Relaxed structures: Fm-3m Au(100) on I4/mcm Ba3TiS5(001)

8 cells of Au(100) on 1 of Ba3TiS5(001), with [010] along [100]; the film is strained by +2.5% and +2.5% in the plane and −4.7% along its normal. The learned potential PET-MAD placed the film on the substrate, for up to three pairs of terminations. DFT then relaxed up to 6 Å on each side of the interface, with the rest of the substrate held and the rest of the film rigid, and the same atoms of each slab alone.

The interface (Au48Ba18S30Ti6), relaxed in r2SCAN+rVV10:
102
Lattice="8.4275 0 0 0 8.4275 0 0 0 48" pbc="T T F"
S 3.976 4.101 7.225
Ba 3.47 6.873 7.501
Ba 1.348 3.05 7.613
S 2.66 0.915 9.365
S 1.265 5.568 9.406
S 7.304 2.8 9.552
S 5.559 7.115 9.616
Ti 0.041 4.239 10.792
Ba 4.325 4.189 10.816
Ti 4.16 8.4 10.799
Ba 8.389 0.002 11.105
S 5.363 1.309 12.157
S 1.359 3.022 12.159
S 7.19 5.414 12.228
S 2.994 7.146 12.239
S 0 0 14.293
Ba 2.854 1.36 14.293
Ba 7.067 2.854 14.293
S 4.214 4.214 14.293
Ba 1.36 5.574 14.293
Ba 5.574 7.067 14.293
S 5.47 1.257 16.4
S 1.257 2.957 16.4
S 7.171 5.47 16.4
S 2.957 7.171 16.4
Ba 0 0 17.76
Ti 4.214 0 17.76
Ti 0 4.214 17.76
Ba 4.214 4.214 17.76
S 2.957 1.257 19.119
S 7.171 2.957 19.119
S 1.257 5.47 19.119
S 5.47 7.171 19.119
S 0 0 21.227
Ba 5.574 1.36 21.227
Ba 1.36 2.854 21.227
S 4.214 4.214 21.227
Ba 7.067 5.574 21.227
Ba 2.854 7.067 21.227
S 2.951 1.254 23.294
S 7.238 2.969 23.327
S 1.291 5.445 23.318
S 5.377 7.165 23.35
Ba 8.373 8.41 24.435
Ba 4.268 4.178 24.471
Ti 4.145 0.025 24.757
Ti 0.056 4.218 24.757
S 5.445 1.384 25.944
S 7.226 5.606 25.954
S 1.451 3.061 26.134
S 2.68 7.402 26.152
Ba 1.081 5.532 28.081
Ba 3.278 1.367 28.16
S 3.73 4.301 29.143
Au 4.764 5.806 30.663
Au 2.231 3.368 30.784
Au 0.397 1.245 30.874
Au 2.422 7.661 30.9
Au 6.811 7.663 30.934
Au 4.819 1.233 31.021
Au 6.802 3.308 30.95
Au 0.285 5.582 31.104
Au 2.57 1.335 32.831
Au 4.588 3.43 32.817
Au 2.566 5.492 32.831
Au 0.436 3.38 32.899
Au 6.601 5.484 32.879
Au 4.601 7.573 32.868
Au 6.801 1.295 32.978
Au 0.443 7.658 32.968
Au 4.624 1.294 34.825
Au 2.541 3.413 34.825
Au 6.729 3.421 34.842
Au 0.406 5.491 34.815
Au 4.596 5.485 34.848
Au 2.551 7.614 34.837
Au 6.717 7.59 34.838
Au 0.461 1.315 34.862
Au 2.523 1.293 36.792
Au 6.737 1.293 36.792
Au 0.416 3.4 36.792
Au 4.63 3.4 36.792
Au 2.523 5.507 36.792
Au 6.737 5.507 36.792
Au 0.416 7.614 36.792
Au 4.63 7.614 36.792
Au 0.415 1.291 38.774
Au 4.629 1.291 38.774
Au 2.522 3.398 38.774
Au 6.736 3.398 38.774
Au 0.415 5.505 38.774
Au 4.629 5.505 38.774
Au 2.522 7.611 38.774
Au 6.736 7.611 38.774
Au 2.524 1.291 40.716
Au 6.737 1.291 40.716
Au 0.417 3.398 40.716
Au 4.631 3.398 40.716
Au 2.524 5.505 40.716
Au 6.737 5.505 40.716
Au 0.417 7.612 40.716
Au 4.631 7.612 40.716

The strained slab of Fm-3m Au(100) alone (Au48), relaxed in r2SCAN+rVV10:
48
Lattice="8.4275 0 0 0 8.4275 0 0 0 23.04" pbc="T T F"
Au 0.403 1.305 6.649
Au 4.617 1.305 6.649
Au 2.51 3.412 6.649
Au 6.724 3.412 6.649
Au 0.403 5.519 6.649
Au 4.617 5.519 6.649
Au 2.51 7.626 6.649
Au 6.724 7.626 6.649
Au 2.51 1.305 8.593
Au 6.724 1.305 8.593
Au 0.403 3.412 8.593
Au 4.617 3.412 8.593
Au 2.51 5.519 8.593
Au 6.724 5.519 8.593
Au 0.403 7.626 8.593
Au 4.617 7.626 8.593
Au 0.403 1.306 10.54
Au 4.617 1.306 10.54
Au 2.51 3.413 10.54
Au 6.724 3.413 10.54
Au 0.403 5.519 10.54
Au 4.617 5.519 10.54
Au 2.51 7.626 10.54
Au 6.724 7.626 10.54
Au 2.51 1.306 12.507
Au 6.724 1.306 12.507
Au 0.403 3.413 12.507
Au 4.617 3.413 12.507
Au 2.51 5.519 12.507
Au 6.724 5.519 12.507
Au 0.403 7.626 12.507
Au 4.617 7.626 12.507
Au 0.402 1.303 14.489
Au 4.616 1.303 14.489
Au 2.509 3.41 14.489
Au 6.723 3.41 14.489
Au 0.402 5.517 14.489
Au 4.616 5.517 14.489
Au 2.509 7.624 14.489
Au 6.723 7.624 14.489
Au 2.511 1.303 16.43
Au 6.725 1.303 16.43
Au 0.404 3.41 16.43
Au 4.618 3.41 16.43
Au 2.511 5.517 16.43
Au 6.725 5.517 16.43
Au 0.404 7.624 16.43
Au 4.618 7.624 16.43
